Relaxed structures: Pnma Ni2Si(100) on Pbca ZnAs(100)

2 cells of Ni2Si(100) on 1 of ZnAs(100), with [001] along [010]; the film is strained by +3.1% and +1.8% in the plane and −2.1% along its normal. The learned potential PET-MAD placed the film on the substrate, for up to three pairs of terminations. DFT then relaxed up to 6 Å on each side of the interface, with the rest of the substrate held and the rest of the film rigid, and the same atoms of each slab alone.

The interface (32 As, 40 Ni, 20 Si and 32 Zn atoms), relaxed in r2SCAN+rVV10:
124
Lattice="7.2148 0 0 0 7.5307 0 0 0 48" pbc="T T F"
As 6.649 0.799 7.228
As 4.177 4.56 7.223
Zn 0.923 2.309 8.327
Zn 2.693 6.079 8.319
Zn 4.716 1.163 8.638
Zn 6.116 4.926 8.628
As 3.153 3.084 8.9
As 0.464 6.848 8.9
As 6.699 3.058 10.284
As 4.129 6.817 10.283
Zn 0.83 0.99 10.91
Zn 2.783 4.752 10.907
Zn 4.444 2.757 11.24
Zn 6.385 6.522 11.238
As 3.075 0.784 11.874
As 0.539 4.55 11.873
As 6.681 0.765 13.113
As 4.141 4.53 13.113
Zn 0.836 2.761 13.67
Zn 2.771 6.526 13.67
Zn 4.444 1.005 14.11
Zn 6.379 4.77 14.11
As 3.074 3.001 14.667
As 0.534 6.766 14.667
As 6.681 3.001 15.943
As 4.141 6.766 15.943
Zn 0.836 1.005 16.5
Zn 2.771 4.77 16.5
Zn 4.444 2.761 16.941
Zn 6.379 6.526 16.941
As 3.074 0.765 17.498
As 0.534 4.53 17.498
As 6.681 0.765 18.774
As 4.141 4.53 18.774
Zn 0.836 2.761 19.331
Zn 2.771 6.526 19.331
Zn 4.444 1.005 19.771
Zn 6.379 4.77 19.771
As 3.074 3.001 20.328
As 0.534 6.766 20.328
As 6.681 3.001 21.604
As 4.141 6.766 21.604
Zn 0.836 1.005 22.161
Zn 2.771 4.77 22.161
Zn 4.444 2.761 22.602
Zn 6.379 6.526 22.602
As 3.074 0.765 23.159
As 0.534 4.53 23.159
As 6.709 0.767 24.423
As 4.103 4.576 24.382
Zn 0.908 2.761 24.945
Zn 2.724 6.548 25.052
Zn 6.32 4.857 25.348
Zn 4.498 1.165 25.376
As 3.111 3.056 25.958
As 0.473 6.762 26.014
As 6.836 3.089 27.103
As 4.078 6.735 27.317
Zn 0.237 0.771 27.971
Zn 3.22 4.365 28.042
As 2.659 0.891 28.47
As 0.727 4.785 28.484
Zn 5.466 2.434 28.925
Zn 5.909 6.487 28.904
Ni 3.377 6.382 29.658
Ni 3.314 2.602 29.819
Ni 6.585 0.754 30.317
Ni 6.534 4.485 30.258
Ni 1.84 4.494 30.669
Ni 1.866 0.707 30.79
Si 4.261 0.718 30.807
Si 4.194 4.51 30.802
Si 0.593 2.612 31.093
Si 0.569 6.385 31.183
Ni 5.429 2.638 31.499
Ni 5.433 6.37 31.495
Ni 2.894 2.627 32.144
Ni 2.924 6.344 32.061
Ni 0.034 0.745 32.598
Ni 0.036 4.478 32.57
Ni 4.655 0.741 33.107
Ni 4.651 4.501 33.112
Si 2.309 0.719 33.281
Si 2.297 4.499 33.286
Si 5.951 2.621 33.694
Si 5.948 6.381 33.69
Ni 1.065 2.613 33.95
Ni 1.065 6.372 33.931
Ni 3.623 2.617 34.481
Ni 3.62 6.389 34.456
Ni 6.544 0.729 34.941
Ni 6.543 4.501 34.934
Ni 1.886 0.727 35.564
Ni 1.886 4.493 35.564
Si 4.239 0.736 35.697
Si 4.239 4.501 35.697
Si 0.631 2.618 36.155
Si 0.631 6.384 36.155
Ni 5.493 2.609 36.293
Ni 5.493 6.374 36.293
Ni 3.001 2.611 36.873
Ni 3.001 6.376 36.873
Ni 7.141 0.735 37.325
Ni 7.141 4.501 37.325
Si 2.332 0.732 38.049
Ni 4.68 0.732 37.979
Si 2.332 4.497 38.049
Ni 4.68 4.497 37.979
Ni 1.073 2.616 38.548
Ni 1.073 6.381 38.548
Si 5.922 2.616 38.574
Si 5.922 6.381 38.574
Ni 3.484 2.615 39.336
Ni 3.484 6.38 39.336
Ni 6.707 0.734 39.784
Ni 6.707 4.499 39.784
Ni 1.92 0.736 40.271
Ni 1.92 4.501 40.271
Si 4.306 0.732 40.395
Si 4.306 4.497 40.395
Si 0.581 2.617 40.759
Ni 5.49 2.615 40.846
Si 0.581 6.382 40.759
Ni 5.49 6.38 40.846

The strained slab of Pnma Ni2Si(100) alone (40 Ni and 20 Si atoms), relaxed in r2SCAN+rVV10:
60
Lattice="7.2148 0 0 0 7.5307 0 0 0 24" pbc="T T F"
Ni 3.228 2.62 6.515
Ni 3.228 6.386 6.515
Ni 6.62 0.738 6.865
Ni 6.62 4.503 6.865
Si 4.301 0.738 7.269
Si 4.301 4.503 7.269
Si 0.645 2.62 7.451
Si 0.645 6.386 7.45
Ni 1.928 0.737 7.577
Ni 1.928 4.503 7.577
Ni 5.477 2.621 7.992
Ni 5.477 6.386 7.992
Ni 3.004 2.619 8.796
Ni 3.004 6.385 8.796
Ni 0.017 0.735 9.175
Ni 0.017 4.5 9.175
Ni 4.647 0.738 9.645
Ni 4.647 4.503 9.645
Si 2.291 0.736 9.914
Si 2.291 4.501 9.914
Si 5.958 2.619 10.211
Si 5.958 6.384 10.211
Ni 1.06 2.618 10.563
Ni 1.06 6.383 10.563
Ni 3.657 2.623 11.105
Ni 3.657 6.388 11.105
Ni 6.511 0.734 11.534
Ni 6.511 4.499 11.534
Ni 1.879 0.732 12.178
Ni 1.879 4.497 12.178
Si 4.233 0.74 12.311
Si 4.233 4.506 12.311
Si 0.624 2.623 12.769
Si 0.624 6.388 12.769
Ni 5.486 2.614 12.907
Ni 5.486 6.379 12.907
Ni 2.994 2.615 13.487
Ni 2.994 6.381 13.487
Ni 7.134 0.74 13.939
Ni 7.134 4.505 13.939
Ni 4.673 0.736 14.593
Ni 4.673 4.501 14.593
Si 2.325 0.736 14.663
Si 2.325 4.502 14.663
Ni 1.066 2.62 15.162
Si 5.915 2.621 15.188
Ni 1.066 6.386 15.162
Si 5.915 6.386 15.188
Ni 3.477 2.619 15.95
Ni 3.477 6.385 15.95
Ni 6.7 0.739 16.398
Ni 6.7 4.504 16.398
Ni 1.913 0.74 16.885
Ni 1.913 4.505 16.885
Si 4.299 0.736 17.009
Si 4.299 4.502 17.009
Si 0.575 2.621 17.373
Si 0.575 6.387 17.373
Ni 5.483 2.619 17.461
Ni 5.483 6.385 17.461

The interface (32 As, 40 Ni, 20 Si and 32 Zn atoms), relaxed in r2SCAN+rVV10:
124
Lattice="7.2148 0 0 0 7.5307 0 0 0 48" pbc="T T F"
As 6.649 0.799 7.074
As 4.177 4.56 7.07
Zn 0.923 2.309 8.174
Zn 2.693 6.079 8.166
Zn 4.716 1.163 8.485
Zn 6.116 4.926 8.474
As 3.153 3.084 8.746
As 0.464 6.848 8.747
As 6.699 3.058 10.13
As 4.129 6.817 10.129
Zn 0.83 0.99 10.756
Zn 2.783 4.752 10.754
Zn 4.444 2.757 11.086
Zn 6.385 6.522 11.084
As 3.075 0.784 11.721
As 0.539 4.55 11.72
As 6.681 0.765 12.96
As 4.141 4.53 12.96
Zn 0.836 2.761 13.517
Zn 2.771 6.526 13.517
Zn 4.444 1.005 13.957
Zn 6.379 4.77 13.957
As 3.074 3.001 14.514
As 0.534 6.766 14.514
As 6.681 3.001 15.79
As 4.141 6.766 15.79
Zn 0.836 1.005 16.347
Zn 2.771 4.77 16.347
Zn 4.444 2.761 16.787
Zn 6.379 6.526 16.787
As 3.074 0.765 17.344
As 0.534 4.53 17.344
As 6.681 0.765 18.621
As 4.141 4.53 18.621
Zn 0.836 2.761 19.178
Zn 2.771 6.526 19.178
Zn 4.444 1.005 19.618
Zn 6.379 4.77 19.618
As 3.074 3.001 20.175
As 0.534 6.766 20.175
As 6.681 3.001 21.451
As 4.141 6.766 21.451
Zn 0.836 1.005 22.008
Zn 2.771 4.77 22.008
Zn 4.444 2.761 22.448
Zn 6.379 6.526 22.448
As 3.074 0.765 23.005
As 0.534 4.53 23.005
As 6.729 0.793 24.235
As 4.1 4.53 24.241
Zn 2.727 6.523 24.818
Zn 0.88 2.781 24.853
Zn 4.5 1.099 25.198
Zn 6.323 4.85 25.226
As 0.527 6.809 25.841
As 3.103 3.035 25.874
As 4.234 6.67 26.96
As 6.663 3.022 27.095
Zn 0.624 0.91 27.729
Zn 3.165 4.569 27.882
As 3.207 0.925 28.199
As 0.468 4.932 28.218
Zn 4.971 2.677 28.825
Zn 5.594 6.25 28.985
Ni 1.778 0.65 29.943
Ni 1.867 4.403 29.946
Ni 4.378 0.659 30.302
Ni 4.373 4.449 30.381
Si 6.755 0.679 30.455
Si 6.74 4.41 30.503
Si 3.041 6.3 30.668
Si 3.072 2.568 30.818
Ni 0.779 2.551 31.192
Ni 0.793 6.299 31.213
Ni 5.507 2.538 31.546
Ni 5.502 6.324 31.566
Ni 2.613 0.644 32.189
Ni 2.58 4.458 32.225
Ni 0.028 0.668 32.734
Si 4.902 0.67 32.817
Ni 0.021 4.434 32.764
Si 4.889 4.434 32.808
Si 1.322 2.554 33.343
Si 1.327 6.324 33.356
Ni 3.666 2.551 33.474
Ni 3.672 6.321 33.499
Ni 6.17 2.549 34.011
Ni 6.176 6.32 34.014
Ni 1.92 0.682 34.542
Ni 1.924 4.436 34.554
Ni 4.454 0.679 35.127
Ni 4.454 4.444 35.127
Si 6.808 0.67 35.26
Si 6.808 4.435 35.26
Si 3.2 2.553 35.719
Si 3.2 6.318 35.719
Ni 0.846 2.56 35.85
Ni 0.846 6.326 35.85
Ni 5.56 2.56 36.408
Ni 5.56 6.325 36.408
Ni 2.505 0.671 36.911
Ni 2.505 4.437 36.911
Ni 0.035 0.67 37.523
Ni 0.035 4.435 37.523
Si 4.903 0.673 37.576
Si 4.903 4.439 37.576
Si 1.279 2.552 38.136
Si 1.279 6.317 38.136
Ni 3.624 2.556 38.156
Ni 3.624 6.321 38.156
Ni 6.122 2.551 38.761
Ni 6.122 6.316 38.761
Ni 1.968 0.669 39.374
Ni 1.968 4.434 39.374
Ni 4.394 0.67 39.782
Ni 4.394 4.435 39.782
Si 6.679 0.67 40.267
Si 6.679 4.436 40.267
Ni 0.765 2.553 40.422
Si 3.12 2.551 40.411
Ni 0.765 6.319 40.422
Si 3.12 6.316 40.411
Ni 5.407 2.553 41.002
Ni 5.407 6.318 41.002

The strained slab of Pnma Ni2Si(100) alone (40 Ni and 20 Si atoms), relaxed in r2SCAN+rVV10:
60
Lattice="7.2148 0 0 0 7.5307 0 0 0 25.6" pbc="T T F"
Ni 1.814 0.691 7.24
Ni 1.814 4.457 7.24
Ni 4.401 0.692 7.843
Si 6.778 0.691 7.819
Ni 4.401 4.457 7.843
Si 6.778 4.457 7.819
Si 3.074 2.574 7.891
Si 3.074 6.34 7.891
Ni 0.793 2.574 8.462
Ni 0.793 6.339 8.462
Ni 5.57 2.574 8.891
Ni 5.57 6.34 8.891
Ni 2.554 0.691 9.492
Ni 2.554 4.457 9.492
Ni 0.017 0.69 10.082
Si 4.87 0.692 10.137
Ni 0.017 4.455 10.082
Si 4.87 4.457 10.137
Si 1.328 2.574 10.63
Si 1.328 6.339 10.63
Ni 3.655 2.575 10.795
Ni 3.655 6.34 10.795
Ni 6.161 2.571 11.331
Ni 6.161 6.337 11.331
Ni 1.924 0.693 11.857
Ni 1.924 4.458 11.857
Ni 4.459 0.696 12.441
Ni 4.459 4.461 12.441
Si 6.812 0.687 12.575
Si 6.812 4.453 12.575
Si 3.204 2.57 13.033
Si 3.204 6.335 13.033
Ni 0.85 2.578 13.164
Ni 0.85 6.343 13.164
Ni 5.565 2.577 13.722
Ni 5.565 6.342 13.722
Ni 2.51 0.689 14.225
Ni 2.51 4.454 14.225
Ni 0.039 0.687 14.838
Ni 0.039 4.453 14.838
Si 4.907 0.691 14.891
Si 4.907 4.456 14.891
Si 1.283 2.569 15.45
Ni 3.628 2.573 15.471
Si 1.283 6.334 15.45
Ni 3.628 6.338 15.471
Ni 6.127 2.568 16.076
Ni 6.127 6.333 16.076
Ni 1.972 0.686 16.688
Ni 1.972 4.451 16.688
Ni 4.399 0.687 17.096
Ni 4.399 4.452 17.096
Si 6.683 0.687 17.581
Si 6.683 4.453 17.581
Ni 0.769 2.571 17.736
Si 3.125 2.568 17.726
Ni 0.769 6.336 17.736
Si 3.125 6.334 17.726
Ni 5.411 2.57 18.316
Ni 5.411 6.335 18.316

The interface (32 As, 40 Ni, 20 Si and 32 Zn atoms), relaxed in r2SCAN+rVV10:
124
Lattice="7.2148 0 0 0 7.5307 0 0 0 48" pbc="T T F"
As 6.649 0.799 7.019
As 4.177 4.56 7.014
Zn 0.923 2.309 8.118
Zn 2.693 6.079 8.11
Zn 4.716 1.163 8.429
Zn 6.116 4.926 8.419
As 3.153 3.084 8.69
As 0.464 6.848 8.691
As 6.699 3.058 10.075
As 4.129 6.817 10.074
Zn 0.83 0.99 10.701
Zn 2.783 4.752 10.698
Zn 4.444 2.757 11.031
Zn 6.385 6.522 11.028
As 3.075 0.784 11.665
As 0.539 4.55 11.664
As 6.681 0.765 12.904
As 4.141 4.53 12.904
Zn 0.836 2.761 13.461
Zn 2.771 6.526 13.461
Zn 4.444 1.005 13.901
Zn 6.379 4.77 13.901
As 3.074 3.001 14.458
As 0.534 6.766 14.458
As 6.681 3.001 15.734
As 4.141 6.766 15.734
Zn 0.836 1.005 16.291
Zn 2.771 4.77 16.291
Zn 4.444 2.761 16.732
Zn 6.379 6.526 16.732
As 3.074 0.765 17.289
As 0.534 4.53 17.289
As 6.681 0.765 18.565
As 4.141 4.53 18.565
Zn 0.836 2.761 19.122
Zn 2.771 6.526 19.122
Zn 4.444 1.005 19.562
Zn 6.379 4.77 19.562
As 3.074 3.001 20.119
As 0.534 6.766 20.119
As 6.681 3.001 21.395
As 4.141 6.766 21.395
Zn 0.836 1.005 21.952
Zn 2.771 4.77 21.952
Zn 4.444 2.761 22.392
Zn 6.379 6.526 22.392
As 3.074 0.765 22.95
As 0.534 4.53 22.95
As 6.757 0.752 24.22
As 4.118 4.543 24.202
Zn 2.707 6.53 24.728
Zn 0.915 2.774 24.771
Zn 4.504 1.13 25.105
Zn 6.35 4.804 25.196
As 3.124 3.038 25.826
As 0.516 6.732 25.817
As 4.15 6.898 26.882
As 6.681 2.975 26.97
Zn 3.148 4.789 27.679
Zn 0.418 0.751 27.75
As 2.833 0.805 28.304
As 0.852 4.247 28.475
Zn 4.88 3.205 28.578
Zn 5.627 7.013 28.782
Ni 4.281 5.136 30.022
Ni 4.245 1.435 30.09
Si 6.569 1.425 30.067
Si 6.593 5.133 30.098
Si 2.97 7.024 30.353
Si 3.032 3.305 30.494
Ni 0.739 3.194 30.605
Ni 0.625 7.098 30.596
Ni 5.49 3.279 31.219
Ni 5.368 7.025 31.238
Ni 2.336 5.187 31.64
Ni 2.337 1.379 31.698
Ni 7.04 1.433 32.32
Ni 7.041 5.181 32.306
Si 4.687 1.393 32.407
Si 4.683 5.151 32.41
Si 1.1 7.071 32.8
Si 1.106 3.305 32.861
Ni 3.455 3.28 33.02
Ni 3.437 7.041 33.044
Ni 5.968 3.31 33.643
Ni 5.973 7.076 33.629
Ni 1.702 1.418 34.092
Ni 1.704 5.2 34.075
Ni 4.255 1.426 34.675
Ni 4.257 5.184 34.671
Si 6.601 1.425 34.834
Si 6.603 5.195 34.832
Si 3.006 3.299 35.292
Si 3.006 7.064 35.292
Ni 0.651 3.307 35.423
Ni 0.651 7.072 35.423
Ni 5.357 3.332 36.038
Ni 5.357 7.097 36.038
Ni 2.351 1.42 36.456
Ni 2.351 5.185 36.456
Ni 7.026 1.427 37.054
Ni 7.026 5.192 37.054
Si 4.68 1.435 37.251
Si 4.68 5.2 37.251
Si 1.057 3.307 37.675
Si 1.057 7.072 37.675
Ni 3.416 3.311 37.866
Ni 3.416 7.076 37.866
Ni 5.974 3.308 38.409
Ni 5.974 7.073 38.409
Ni 1.787 1.424 38.776
Ni 1.787 5.189 38.776
Ni 4.257 1.426 39.506
Ni 4.257 5.191 39.506
Si 6.599 1.425 40.028
Ni 0.677 3.308 40.033
Si 6.599 5.19 40.028
Ni 0.677 7.073 40.033
Si 3.05 3.307 40.211
Si 3.05 7.073 40.211
Ni 5.367 3.309 40.693
Ni 5.367 7.074 40.693
Ni 2.057 1.424 41.05
Ni 2.057 5.189 41.05

The strained slab of Pnma Ni2Si(100) alone (40 Ni and 20 Si atoms), relaxed in r2SCAN+rVV10:
60
Lattice="7.2148 0 0 0 7.5307 0 0 0 24" pbc="T T F"
Ni 4.311 1.429 6.574
Si 6.658 1.428 6.599
Ni 4.311 5.194 6.574
Si 6.657 5.194 6.599
Si 3.088 3.311 6.957
Si 3.088 7.076 6.957
Ni 0.709 3.311 7.075
Ni 0.709 7.076 7.075
Ni 5.504 3.311 7.561
Ni 5.504 7.077 7.561
Ni 2.265 1.428 7.997
Ni 2.265 5.193 7.998
Si 4.707 1.429 8.835
Ni 7.055 1.428 8.827
Si 4.707 5.194 8.835
Ni 7.055 5.194 8.827
Si 1.117 3.311 9.293
Si 1.117 7.076 9.293
Ni 3.464 3.311 9.413
Ni 3.464 7.077 9.413
Ni 5.94 3.311 10.034
Ni 5.94 7.076 10.035
Ni 1.752 1.428 10.48
Ni 1.752 5.193 10.48
Ni 4.265 1.431 11.091
Ni 4.265 5.197 11.091
Si 6.609 1.431 11.258
Si 6.609 5.196 11.258
Si 3.02 3.304 11.701
Si 3.02 7.069 11.701
Ni 0.666 3.311 11.832
Ni 0.666 7.076 11.832
Ni 5.372 3.336 12.447
Ni 5.372 7.101 12.447
Ni 2.365 1.424 12.865
Ni 2.365 5.189 12.865
Ni 7.041 1.431 13.464
Ni 7.041 5.197 13.464
Si 4.694 1.439 13.66
Si 4.694 5.204 13.66
Si 1.071 3.311 14.085
Si 1.071 7.077 14.085
Ni 3.43 3.315 14.275
Ni 3.43 7.08 14.275
Ni 5.988 3.312 14.819
Ni 5.988 7.077 14.819
Ni 1.802 1.429 15.185
Ni 1.802 5.194 15.185
Ni 4.271 1.431 15.915
Ni 4.271 5.196 15.915
Si 6.614 1.429 16.438
Ni 0.692 3.312 16.443
Si 6.614 5.195 16.438
Ni 0.692 7.078 16.443
Si 3.064 3.312 16.62
Si 3.064 7.077 16.62
Ni 5.382 3.313 17.102
Ni 5.382 7.078 17.102
Ni 2.072 1.429 17.46
Ni 2.072 5.194 17.46
